Relaxed structures from a DFT study of an adlayer of atomic H on Si-terminated PtSi(011) (axes b < a < c)

They can include metastable forms and reference structures, such as a clean host or a free molecule. Learned potentials proposed many of the starting structures, and made any amorphous part.

A slab (H20Pt48Si48), relaxed in rev-vdW-DF2 with the first 48 atoms held:
116
Lattice="13.2958 0 0 -5.9615 11.8844 0 0 0 22.5" pbc="T T F"
Si 6.135 1.099 6
Si 12.101 1.52 6
Si 1.321 4.07 6
Si 7.286 4.491 6
Si -3.494 7.041 6
Si 2.472 7.462 6
Si 4.988 10.012 6
Si -2.342 10.433 6
Pt 3.877 0.831 6.859
Pt 8.06 2.352 6.859
Pt -0.938 3.802 6.859
Pt 3.245 5.323 6.859
Pt 7.544 6.773 6.859
Pt -1.569 8.294 6.859
Pt 2.729 9.744 6.859
Pt 6.912 11.265 6.859
Pt 10.164 0.376 7.21
Pt 1.167 1.826 7.21
Pt 5.35 3.347 7.21
Pt 9.648 4.797 7.21
Pt 0.535 6.318 7.21
Pt 4.834 7.768 7.21
Pt -4.279 9.289 7.21
Pt 0.019 10.739 7.21
Si 7.906 0.108 8.069
Si 10.422 2.658 8.069
Si 3.091 3.079 8.069
Si 5.607 5.629 8.069
Si -1.723 6.051 8.069
Si 0.793 8.601 8.069
Si 6.758 9.022 8.069
Si -4.021 11.572 8.069
Si 4.608 0.151 9.099
Si 7.124 2.701 9.099
Si -0.206 3.122 9.099
Si 2.31 5.672 9.099
Si 8.275 6.093 9.099
Si -2.505 8.643 9.099
Si 3.461 9.065 9.099
Si 5.977 11.615 9.099
Pt 0.567 0.984 9.958
Pt 4.866 2.433 9.958
Pt 9.049 3.955 9.958
Pt 0.051 5.405 9.958
Pt 4.234 6.926 9.958
Pt 8.533 8.376 9.958
Pt -0.58 9.897 9.958
Pt 3.719 11.347 9.958
Pt 6.935 0.428 10.333
Pt 11.152 1.966 10.267
Pt 2.124 3.39 10.325
Pt 6.342 4.933 10.262
Pt -2.679 6.407 10.253
Pt 1.546 7.898 10.254
Pt 5.787 9.337 10.32
Pt -3.308 10.843 10.312
Si 2.932 1.263 11.108
Si 8.888 1.679 11.147
Si -1.914 4.258 11.095
Si 4.079 4.648 11.134
Si 6.597 7.215 11.105
Si -0.719 7.627 11.094
Si 1.783 10.187 11.088
Si 7.717 10.621 11.122
Si 5.566 1.657 12.249
Si 0.729 4.613 12.243
Si 4.396 10.579 12.248
Si -0.42 1.247 12.268
Si 8.072 4.193 12.262
Si 3.266 7.171 12.258
Si 9.213 7.582 12.252
Si -1.531 10.155 12.255
Pt 0.912 6.907 12.936
Pt 10.509 0.987 12.973
Pt 5.73 3.952 12.962
Pt 10.069 5.398 12.957
Pt 1.572 2.521 13.142
Pt 5.239 8.439 13.108
Pt -3.845 9.903 13.088
Pt 0.433 11.417 13.147
Pt 3.633 0.467 13.318
Pt -1.236 3.391 13.309
Pt 7.319 6.369 13.315
Pt -1.761 7.862 13.322
Pt 2.456 9.326 13.281
Pt 7.871 2.014 13.407
Pt 3.071 4.997 13.386
Pt 6.717 10.933 13.361
Si 3.882 2.793 14.149
Si -0.942 5.719 14.12
Si 7.494 8.717 14.138
Si 0.217 9.076 14.143
Si 2.726 11.676 14.137
Si 1.368 0.22 14.172
Si 9.813 3.247 14.19
Si 5.074 6.125 14.191
H -3.53 9.631 14.628
H 1.242 2.679 14.698
H 4.864 8.531 14.663
H 0.117 11.531 14.711
H 7.639 5.891 14.842
H 2.588 8.863 14.849
H 3.828 0.078 14.896
H 7.305 2.139 14.93
H -1.102 2.904 14.868
H 2.501 5.146 14.906
H -2.251 7.752 14.883
H 6.166 11.046 14.895
H 4.051 2.733 15.631
H -0.723 5.666 15.596
H 7.65 8.654 15.619
H 0.11 9.203 15.625
H 2.92 11.573 15.613
H 1.306 0.32 15.657
H 9.733 3.469 15.664
H 5.002 6.283 15.672

A slab (H20Pt48Si48), relaxed in rev-vdW-DF2 with the first 48 atoms held:
116
Lattice="13.2958 0 0 -5.9615 11.8844 0 0 0 22.5" pbc="T T F"
Si 6.135 1.099 6
Si 12.101 1.52 6
Si 1.321 4.07 6
Si 7.286 4.491 6
Si -3.494 7.041 6
Si 2.472 7.462 6
Si 4.988 10.012 6
Si -2.342 10.433 6
Pt 3.877 0.831 6.859
Pt 8.06 2.352 6.859
Pt -0.938 3.802 6.859
Pt 3.245 5.323 6.859
Pt 7.544 6.773 6.859
Pt -1.569 8.294 6.859
Pt 2.729 9.744 6.859
Pt 6.912 11.265 6.859
Pt 10.164 0.376 7.21
Pt 1.167 1.826 7.21
Pt 5.35 3.347 7.21
Pt 9.648 4.797 7.21
Pt 0.535 6.318 7.21
Pt 4.834 7.768 7.21
Pt -4.279 9.289 7.21
Pt 0.019 10.739 7.21
Si 7.906 0.108 8.069
Si 10.422 2.658 8.069
Si 3.091 3.079 8.069
Si 5.607 5.629 8.069
Si -1.723 6.051 8.069
Si 0.793 8.601 8.069
Si 6.758 9.022 8.069
Si -4.021 11.572 8.069
Si 4.608 0.151 9.099
Si 7.124 2.701 9.099
Si -0.206 3.122 9.099
Si 2.31 5.672 9.099
Si 8.275 6.093 9.099
Si -2.505 8.643 9.099
Si 3.461 9.065 9.099
Si 5.977 11.615 9.099
Pt 0.567 0.984 9.958
Pt 4.866 2.433 9.958
Pt 9.049 3.955 9.958
Pt 0.051 5.405 9.958
Pt 4.234 6.926 9.958
Pt 8.533 8.376 9.958
Pt -0.58 9.897 9.958
Pt 3.719 11.347 9.958
Pt 6.343 4.931 10.244
Pt 6.949 0.467 10.258
Pt 11.171 1.96 10.259
Pt 2.129 3.391 10.333
Pt 1.517 7.917 10.275
Pt 5.787 9.341 10.33
Pt -3.293 10.866 10.288
Pt -2.672 6.393 10.365
Si 2.936 1.265 11.117
Si 8.909 1.682 11.114
Si -1.893 4.255 11.087
Si 4.083 4.651 11.136
Si 6.584 7.213 11.085
Si 1.76 10.204 11.092
Si 7.732 10.604 11.144
Si -0.747 7.644 11.24
Si 0.752 4.583 12.237
Si 9.207 7.541 12.211
Si -1.531 10.124 12.226
Si 4.394 10.544 12.248
Si -0.386 1.214 12.273
Si 5.548 1.63 12.253
Si 8.107 4.2 12.283
Si 3.245 7.166 12.263
Pt 10.519 0.944 12.935
Pt 5.72 3.922 12.936
Pt 0.875 6.856 12.941
Pt -3.878 9.812 12.984
Pt 0.452 11.361 12.96
Pt 1.621 2.484 13.139
Pt 5.231 8.452 13.136
Pt 10.118 5.519 13.179
Pt 3.659 0.387 13.316
Pt -1.219 3.339 13.251
Pt 7.265 6.332 13.264
Pt 2.419 9.305 13.296
Pt 7.867 1.975 13.362
Pt 3.09 4.987 13.398
Pt 6.756 10.936 13.407
Pt -1.636 8.014 13.643
Si 3.904 2.753 14.135
Si -0.899 5.664 14.138
Si 7.504 8.685 14.121
Si 2.704 11.672 14.114
Si 1.419 0.176 14.209
Si 9.853 3.156 14.161
Si 5.055 6.133 14.197
H -2.918 9.022 14.3
Si 0.255 9.312 14.304
H 1.269 2.604 14.698
H 9.797 5.632 14.743
H 4.896 8.543 14.7
H -1.078 2.861 14.814
H 7.413 5.861 14.826
H 2.523 8.779 14.847
H -1.986 11.79 14.843
H 7.265 2.027 14.877
H 2.512 5.119 14.917
H 6.202 11.055 14.935
H -1.808 7.727 15.229
H 4.101 2.663 15.611
H 9.787 3.293 15.645
H -0.652 5.498 15.6
H 7.698 8.58 15.598
H 2.91 11.563 15.589
H 1.368 0.324 15.692
H 5.022 6.276 15.68
H 0.263 9.571 15.776

A slab (H20Pt48Si48), relaxed in rev-vdW-DF2 with the first 48 atoms held:
116
Lattice="13.2958 0 0 -5.9615 11.8844 0 0 0 22.5" pbc="T T F"
Si 6.135 1.099 6
Si 12.101 1.52 6
Si 1.321 4.07 6
Si 7.286 4.491 6
Si -3.494 7.041 6
Si 2.472 7.462 6
Si 4.988 10.012 6
Si -2.342 10.433 6
Pt 3.877 0.831 6.859
Pt 8.06 2.352 6.859
Pt -0.938 3.802 6.859
Pt 3.245 5.323 6.859
Pt 7.544 6.773 6.859
Pt -1.569 8.294 6.859
Pt 2.729 9.744 6.859
Pt 6.912 11.265 6.859
Pt 10.164 0.376 7.21
Pt 1.167 1.826 7.21
Pt 5.35 3.347 7.21
Pt 9.648 4.797 7.21
Pt 0.535 6.318 7.21
Pt 4.834 7.768 7.21
Pt -4.279 9.289 7.21
Pt 0.019 10.739 7.21
Si 7.906 0.108 8.069
Si 10.422 2.658 8.069
Si 3.091 3.079 8.069
Si 5.607 5.629 8.069
Si -1.723 6.051 8.069
Si 0.793 8.601 8.069
Si 6.758 9.022 8.069
Si -4.021 11.572 8.069
Si 4.608 0.151 9.099
Si 7.124 2.701 9.099
Si -0.206 3.122 9.099
Si 2.31 5.672 9.099
Si 8.275 6.093 9.099
Si -2.505 8.643 9.099
Si 3.461 9.065 9.099
Si 5.977 11.615 9.099
Pt 0.567 0.984 9.958
Pt 4.866 2.433 9.958
Pt 9.049 3.955 9.958
Pt 0.051 5.405 9.958
Pt 4.234 6.926 9.958
Pt 8.533 8.376 9.958
Pt -0.58 9.897 9.958
Pt 3.719 11.347 9.958
Pt 6.938 0.455 10.286
Pt 11.136 1.94 10.342
Pt 2.155 3.418 10.279
Pt 6.351 4.928 10.253
Pt -2.67 6.396 10.255
Pt 1.542 7.904 10.254
Pt 5.783 9.341 10.319
Pt -3.301 10.87 10.361
Si 8.871 1.707 11.117
Si -1.915 4.245 11.147
Si 4.089 4.662 11.11
Si 6.603 7.211 11.099
Si -0.72 7.617 11.09
Si 1.769 10.195 11.098
Si 7.733 10.615 11.108
Si 2.926 1.269 11.23
Si -0.457 1.259 12.246
Si 5.504 1.683 12.224
Si -1.62 10.11 12.208
Si 8.043 4.2 12.259
Si 0.713 4.61 12.261
Si 3.215 7.162 12.251
Si 9.201 7.623 12.284
Si 4.36 10.612 12.262
Pt 1.534 2.399 12.969
Pt 5.706 3.995 12.953
Pt 10.03 5.372 12.959
Pt 0.894 6.944 12.95
Pt 0.313 11.341 12.973
Pt 5.18 8.405 13.066
Pt 10.555 1.058 13.154
Pt -3.826 10.007 13.182
Pt 7.776 1.963 13.323
Pt 2.991 4.919 13.34
Pt 7.305 6.408 13.332
Pt -1.81 7.828 13.295
Pt 2.432 9.391 13.334
Pt 6.666 10.864 13.295
Pt -1.162 3.482 13.408
Pt 3.666 0.613 13.618
Si 5.022 6.117 14.145
Si 7.486 8.732 14.142
Si 0.161 9.095 14.12
Si 1.264 0.262 14.165
Si 9.777 3.23 14.15
Si -0.921 5.761 14.188
Si 2.602 11.71 14.161
Si 3.914 2.912 14.277
H -0.802 11.81 14.292
H 4.791 8.503 14.614
H 10.818 0.818 14.714
H -3.554 9.789 14.742
H 7.203 2.026 14.85
H -0.788 3.028 14.927
H 2.385 4.977 14.851
H 7.617 5.92 14.859
H -2.308 7.718 14.853
H 2.56 8.916 14.898
H 6.217 10.834 14.87
H 3.53 0.329 15.208
H 1.052 0.411 15.633
H 9.609 3.37 15.627
H 4.889 6.254 15.625
H 7.599 8.699 15.627
H 0.005 9.272 15.595
H 2.761 11.671 15.644
H -0.706 5.799 15.664
H 4.136 3.004 15.753

A slab (H24Pt48Si48), relaxed in rev-vdW-DF2 with the first 48 atoms held:
120
Lattice="13.2958 0 0 -5.9615 11.8844 0 0 0 22.5" pbc="T T F"
Si 6.135 1.099 6
Si 12.101 1.52 6
Si 1.321 4.07 6
Si 7.286 4.491 6
Si -3.494 7.041 6
Si 2.472 7.462 6
Si 4.988 10.012 6
Si -2.342 10.433 6
Pt 3.877 0.831 6.859
Pt 8.06 2.352 6.859
Pt -0.938 3.802 6.859
Pt 3.245 5.323 6.859
Pt 7.544 6.773 6.859
Pt -1.569 8.294 6.859
Pt 2.729 9.744 6.859
Pt 6.912 11.265 6.859
Pt 10.164 0.376 7.21
Pt 1.167 1.826 7.21
Pt 5.35 3.347 7.21
Pt 9.648 4.797 7.21
Pt 0.535 6.318 7.21
Pt 4.834 7.768 7.21
Pt -4.279 9.289 7.21
Pt 0.019 10.739 7.21
Si 7.906 0.108 8.069
Si 10.422 2.658 8.069
Si 3.091 3.079 8.069
Si 5.607 5.629 8.069
Si -1.723 6.051 8.069
Si 0.793 8.601 8.069
Si 6.758 9.022 8.069
Si -4.021 11.572 8.069
Si 4.608 0.151 9.099
Si 7.124 2.701 9.099
Si -0.206 3.122 9.099
Si 2.31 5.672 9.099
Si 8.275 6.093 9.099
Si -2.505 8.643 9.099
Si 3.461 9.065 9.099
Si 5.977 11.615 9.099
Pt 0.567 0.984 9.958
Pt 4.866 2.433 9.958
Pt 9.049 3.955 9.958
Pt 0.051 5.405 9.958
Pt 4.234 6.926 9.958
Pt 8.533 8.376 9.958
Pt -0.58 9.897 9.958
Pt 3.719 11.347 9.958
Pt 6.939 0.423 10.314
Pt 11.137 1.935 10.314
Pt 2.125 3.394 10.314
Pt 6.322 4.907 10.313
Pt -2.69 6.366 10.314
Pt 1.508 7.878 10.314
Pt 5.792 9.336 10.314
Pt -3.307 10.849 10.314
Si 2.945 1.268 11.111
Si 8.867 1.716 11.112
Si -1.869 4.239 11.111
Si 4.053 4.687 11.112
Si 6.613 7.21 11.111
Si -0.761 7.658 11.112
Si 1.798 10.181 11.111
Si 7.72 10.629 11.112
Si -0.383 1.302 12.233
Si 5.577 1.725 12.233
Si 8.099 4.274 12.233
Si 0.763 4.697 12.233
Si 3.285 7.245 12.233
Si 9.244 7.668 12.233
Si -1.53 10.216 12.233
Si 4.43 10.639 12.233
Pt 10.634 1.055 13.109
Pt 1.566 2.552 13.111
Pt 5.82 4.026 13.108
Pt 10.047 5.523 13.111
Pt 1.005 6.997 13.109
Pt 5.233 8.494 13.111
Pt -3.809 9.968 13.109
Pt 0.419 11.465 13.111
Pt 3.654 0.544 13.349
Pt -1.161 3.515 13.349
Pt 7.321 6.486 13.349
Pt 2.507 9.457 13.349
Pt 7.906 2.026 13.351
Pt 3.091 4.997 13.351
Pt -1.723 7.968 13.351
Pt 6.759 10.939 13.351
Si 1.384 0.266 14.171
Si 3.859 2.84 14.17
Si 9.866 3.237 14.171
Si -0.956 5.811 14.17
Si 5.051 6.208 14.171
Si 7.526 8.783 14.17
Si 0.237 9.179 14.171
Si 2.711 11.754 14.17
H 10.92 0.788 14.658
H 1.204 2.689 14.662
H 6.106 3.761 14.658
H 9.685 5.659 14.662
H 1.292 6.732 14.658
H 4.871 8.631 14.662
H -3.523 9.703 14.659
H 0.056 11.602 14.662
H 3.856 0.169 14.933
H 7.481 2.038 14.935
H -0.959 3.14 14.932
H 2.667 5.01 14.935
H 7.522 6.111 14.933
H -2.147 7.981 14.935
H 2.708 9.082 14.933
H 6.335 10.952 14.935
H 1.302 0.384 15.654
H 4.002 2.818 15.653
H 9.784 3.355 15.654
H -0.812 5.788 15.653
H 4.97 6.326 15.654
H 7.669 8.76 15.653
H 0.155 9.297 15.654
H 2.855 11.731 15.653

A slab (H24Pt48Si48), relaxed in rev-vdW-DF2 with the first 48 atoms held:
120
Lattice="13.2958 0 0 -5.9615 11.8844 0 0 0 22.5" pbc="T T F"
Si 6.135 1.099 6
Si 12.101 1.52 6
Si 1.321 4.07 6
Si 7.286 4.491 6
Si -3.494 7.041 6
Si 2.472 7.462 6
Si 4.988 10.012 6
Si -2.342 10.433 6
Pt 3.877 0.831 6.859
Pt 8.06 2.352 6.859
Pt -0.938 3.802 6.859
Pt 3.245 5.323 6.859
Pt 7.544 6.773 6.859
Pt -1.569 8.294 6.859
Pt 2.729 9.744 6.859
Pt 6.912 11.265 6.859
Pt 10.164 0.376 7.21
Pt 1.167 1.826 7.21
Pt 5.35 3.347 7.21
Pt 9.648 4.797 7.21
Pt 0.535 6.318 7.21
Pt 4.834 7.768 7.21
Pt -4.279 9.289 7.21
Pt 0.019 10.739 7.21
Si 7.906 0.108 8.069
Si 10.422 2.658 8.069
Si 3.091 3.079 8.069
Si 5.607 5.629 8.069
Si -1.723 6.051 8.069
Si 0.793 8.601 8.069
Si 6.758 9.022 8.069
Si -4.021 11.572 8.069
Si 4.608 0.151 9.099
Si 7.124 2.701 9.099
Si -0.206 3.122 9.099
Si 2.31 5.672 9.099
Si 8.275 6.093 9.099
Si -2.505 8.643 9.099
Si 3.461 9.065 9.099
Si 5.977 11.615 9.099
Pt 0.567 0.984 9.958
Pt 4.866 2.433 9.958
Pt 9.049 3.955 9.958
Pt 0.051 5.405 9.958
Pt 4.234 6.926 9.958
Pt 8.533 8.376 9.958
Pt -0.58 9.897 9.958
Pt 3.719 11.347 9.958
Pt 6.938 0.456 10.275
Pt 2.16 3.419 10.278
Pt 6.353 4.957 10.309
Pt -2.672 6.381 10.28
Pt 1.515 7.883 10.342
Pt 5.817 9.364 10.267
Pt 11.134 1.97 10.363
Pt -3.28 10.903 10.381
Si 8.871 1.697 11.096
Si 4.104 4.659 11.122
Si -0.747 7.646 11.09
Si 7.751 10.607 11.076
Si -1.858 4.251 11.224
Si 6.596 7.226 11.229
Si 1.749 10.2 11.154
Si 2.979 1.288 11.259
Si -0.538 1.184 12.171
Si 8.029 4.202 12.173
Si 0.715 4.682 12.222
Si 3.199 7.153 12.239
Si 9.194 7.678 12.232
Si -1.62 10.152 12.207
Si 5.428 1.82 12.333
Si 4.332 10.597 12.257
Pt 1.401 2.369 12.875
Pt 5.147 8.304 12.93
Pt 5.853 4.168 13.044
Pt 9.949 5.375 12.96
Pt 0.266 11.38 12.973
Pt 10.568 1.116 13.169
Pt 0.964 7.013 13.153
Pt -3.831 10.068 13.176
Pt 6.584 10.785 13.226
Pt 7.751 1.932 13.268
Pt 3.017 4.817 13.253
Pt -1.847 7.869 13.267
Pt 2.498 9.49 13.419
Pt -1.155 3.631 13.613
Pt 7.37 6.645 13.62
Pt 3.626 0.771 13.702
Si 1.192 0.232 14.091
Si 9.717 3.21 14.134
Si 4.937 6.165 14.105
Si 0.149 9.173 14.117
H 0.281 2.914 14.236
Si 2.62 11.762 14.208
H 5.107 0.078 14.295
Si -0.966 5.907 14.303
H 8.81 5.925 14.285
Si 7.543 8.901 14.314
H 5.851 3.827 14.603
H 10.826 0.85 14.73
H 1.287 6.71 14.698
H -3.528 9.844 14.736
H 7.234 1.894 14.82
H -2.367 7.802 14.82
H 6.06 10.66 14.776
Si 3.132 2.867 14.924
H 2.604 4.59 14.896
H 2.858 9.045 14.944
H -1.323 3.33 15.198
H 7.145 6.321 15.196
H 3.485 0.447 15.286
H 0.903 0.423 15.543
H 9.475 3.38 15.596
H 4.667 6.294 15.566
H -0.057 9.297 15.592
H 4.358 3.146 15.735
H 2.756 11.813 15.692
H -0.854 6.018 15.787
H 7.658 9.045 15.796
H 2.057 2.621 15.942

A slab (H24Pt48Si48), relaxed in rev-vdW-DF2 with the first 48 atoms held:
120
Lattice="13.2958 0 0 -5.9615 11.8844 0 0 0 22.5" pbc="T T F"
Si 6.135 1.099 6
Si 12.101 1.52 6
Si 1.321 4.07 6
Si 7.286 4.491 6
Si -3.494 7.041 6
Si 2.472 7.462 6
Si 4.988 10.012 6
Si -2.342 10.433 6
Pt 3.877 0.831 6.859
Pt 8.06 2.352 6.859
Pt -0.938 3.802 6.859
Pt 3.245 5.323 6.859
Pt 7.544 6.773 6.859
Pt -1.569 8.294 6.859
Pt 2.729 9.744 6.859
Pt 6.912 11.265 6.859
Pt 10.164 0.376 7.21
Pt 1.167 1.826 7.21
Pt 5.35 3.347 7.21
Pt 9.648 4.797 7.21
Pt 0.535 6.318 7.21
Pt 4.834 7.768 7.21
Pt -4.279 9.289 7.21
Pt 0.019 10.739 7.21
Si 7.906 0.108 8.069
Si 10.422 2.658 8.069
Si 3.091 3.079 8.069
Si 5.607 5.629 8.069
Si -1.723 6.051 8.069
Si 0.793 8.601 8.069
Si 6.758 9.022 8.069
Si -4.021 11.572 8.069
Si 4.608 0.151 9.099
Si 7.124 2.701 9.099
Si -0.206 3.122 9.099
Si 2.31 5.672 9.099
Si 8.275 6.093 9.099
Si -2.505 8.643 9.099
Si 3.461 9.065 9.099
Si 5.977 11.615 9.099
Pt 0.567 0.984 9.958
Pt 4.866 2.433 9.958
Pt 9.049 3.955 9.958
Pt 0.051 5.405 9.958
Pt 4.234 6.926 9.958
Pt 8.533 8.376 9.958
Pt -0.58 9.897 9.958
Pt 3.719 11.347 9.958
Pt 6.938 0.422 10.315
Pt 11.138 1.933 10.311
Pt 2.123 3.403 10.321
Pt 6.324 4.907 10.308
Pt 1.493 7.885 10.313
Pt 5.799 9.339 10.329
Pt -3.294 10.87 10.274
Pt -2.664 6.388 10.358
Si 2.936 1.279 11.089
Si 8.867 1.715 11.114
Si -1.881 4.246 11.101
Si 4.052 4.693 11.128
Si 6.601 7.209 11.11
Si 1.796 10.183 11.105
Si 7.729 10.623 11.135
Si -0.773 7.69 11.219
Si -0.358 1.284 12.239
Si 5.573 1.694 12.228
Si 0.765 4.668 12.221
Si 3.304 7.238 12.243
Si 9.228 7.603 12.193
Si -1.514 10.197 12.218
Si 4.455 10.602 12.228
Si 8.131 4.271 12.251
Pt -3.854 9.873 12.97
Pt 10.641 1.001 13.081
Pt 1.591 2.554 13.124
Pt 5.813 3.979 13.079
Pt 0.973 6.957 13.073
Pt 0.444 11.464 13.118
Pt 10.094 5.567 13.177
Pt 5.28 8.501 13.151
Pt 3.624 0.459 13.293
Pt -1.167 3.463 13.306
Pt 7.318 6.429 13.325
Pt 2.516 9.411 13.322
Pt 7.937 2.029 13.366
Pt 3.115 5.011 13.386
Pt 6.814 10.954 13.418
Pt -1.659 8.058 13.594
Si 3.859 2.794 14.129
Si 2.723 11.727 14.149
Si 1.42 0.257 14.214
Si 9.887 3.233 14.175
Si -0.935 5.757 14.169
Si 5.071 6.202 14.189
Si 7.563 8.745 14.159
H -2.931 9.101 14.28
Si 0.323 9.231 14.275
H 10.935 0.717 14.625
H 6.12 3.699 14.621
H 1.36 6.627 14.59
H 1.254 2.623 14.691
H 9.772 5.689 14.738
H 4.972 8.638 14.716
H 0.081 11.575 14.678
H 3.799 0.005 14.859
H -0.963 3.057 14.881
H 7.502 6.033 14.904
H 2.752 9.006 14.891
H 7.515 2.028 14.952
H 2.711 4.984 14.977
H 6.391 10.953 14.999
H -1.871 7.829 15.19
H 4.027 2.713 15.608
H -0.714 5.654 15.638
H 7.768 8.694 15.637
H 2.866 11.676 15.633
H 1.392 0.403 15.698
H 9.837 3.335 15.661
H 5.026 6.311 15.675
H 0.351 9.365 15.761

A slab (H24Pt48Si48), relaxed in rev-vdW-DF2 with the first 48 atoms held:
120
Lattice="13.2958 0 0 -5.9615 11.8844 0 0 0 22.5" pbc="T T F"
Si 6.135 1.099 6
Si 12.101 1.52 6
Si 1.321 4.07 6
Si 7.286 4.491 6
Si -3.494 7.041 6
Si 2.472 7.462 6
Si 4.988 10.012 6
Si -2.342 10.433 6
Pt 3.877 0.831 6.859
Pt 8.06 2.352 6.859
Pt -0.938 3.802 6.859
Pt 3.245 5.323 6.859
Pt 7.544 6.773 6.859
Pt -1.569 8.294 6.859
Pt 2.729 9.744 6.859
Pt 6.912 11.265 6.859
Pt 10.164 0.376 7.21
Pt 1.167 1.826 7.21
Pt 5.35 3.347 7.21
Pt 9.648 4.797 7.21
Pt 0.535 6.318 7.21
Pt 4.834 7.768 7.21
Pt -4.279 9.289 7.21
Pt 0.019 10.739 7.21
Si 7.906 0.108 8.069
Si 10.422 2.658 8.069
Si 3.091 3.079 8.069
Si 5.607 5.629 8.069
Si -1.723 6.051 8.069
Si 0.793 8.601 8.069
Si 6.758 9.022 8.069
Si -4.021 11.572 8.069
Si 4.608 0.151 9.099
Si 7.124 2.701 9.099
Si -0.206 3.122 9.099
Si 2.31 5.672 9.099
Si 8.275 6.093 9.099
Si -2.505 8.643 9.099
Si 3.461 9.065 9.099
Si 5.977 11.615 9.099
Pt 0.567 0.984 9.958
Pt 4.866 2.433 9.958
Pt 9.049 3.955 9.958
Pt 0.051 5.405 9.958
Pt 4.234 6.926 9.958
Pt 8.533 8.376 9.958
Pt -0.58 9.897 9.958
Pt 3.719 11.347 9.958
Pt 6.356 4.936 10.187
Pt 6.945 0.457 10.282
Pt 2.165 3.419 10.286
Pt -2.678 6.355 10.302
Pt 1.509 7.881 10.334
Pt 5.784 9.351 10.326
Pt 11.139 1.967 10.362
Pt -3.287 10.896 10.379
Si 8.875 1.705 11.102
Si 4.111 4.645 11.133
Si 6.611 7.205 11.088
Si -0.754 7.647 11.103
Si 1.759 10.195 11.146
Si 7.747 10.607 11.098
Si -1.826 4.243 11.216
Si 2.981 1.278 11.258
Si -0.501 1.203 12.176
Si 8.08 4.231 12.233
Si 0.752 4.675 12.223
Si 3.224 7.143 12.236
Si -1.611 10.182 12.21
Si 5.439 1.783 12.307
Si 9.228 7.689 12.256
Si 4.353 10.633 12.254
Pt 1.445 2.377 12.897
Pt 5.804 4.082 12.871
Pt 5.139 8.387 13.039
Pt 0.291 11.408 12.977
Pt 10.035 5.451 13.061
Pt 10.585 1.101 13.163
Pt 0.995 6.997 13.15
Pt -3.817 10.054 13.192
Pt 7.777 1.978 13.291
Pt 3.07 4.821 13.326
Pt 7.314 6.479 13.324
Pt -1.788 7.925 13.303
Pt 6.633 10.834 13.27
Pt 2.476 9.503 13.418
Pt -1.122 3.594 13.587
Pt 3.646 0.732 13.7
Si 1.238 0.243 14.134
Si 9.756 3.206 14.143
Si 5.037 6.082 14.097
Si 0.171 9.192 14.14
H 0.327 2.903 14.249
Si 7.5 8.761 14.151
Si 2.612 11.784 14.208
H 5.155 0.066 14.307
Si -0.949 5.892 14.275
H 9.591 5.646 14.587
H 4.721 8.458 14.579
H 10.828 0.827 14.723
H 1.319 6.725 14.697
H 7.155 2.117 14.793
H -3.545 9.86 14.756
H 6.173 10.775 14.839
Si 3.338 2.879 14.876
H 2.628 4.667 14.935
H 7.438 6.038 14.903
H -2.258 7.924 14.872
H 2.669 9.121 14.995
H -1.274 3.298 15.178
H 3.528 0.407 15.282
H 0.978 0.455 15.589
H 4.623 3.154 15.595
H 9.546 3.362 15.609
H 4.893 6.229 15.576
H 7.608 8.764 15.638
H 0.015 9.338 15.618
H 2.753 11.814 15.694
H -0.866 5.973 15.762
H 2.332 2.662 15.967
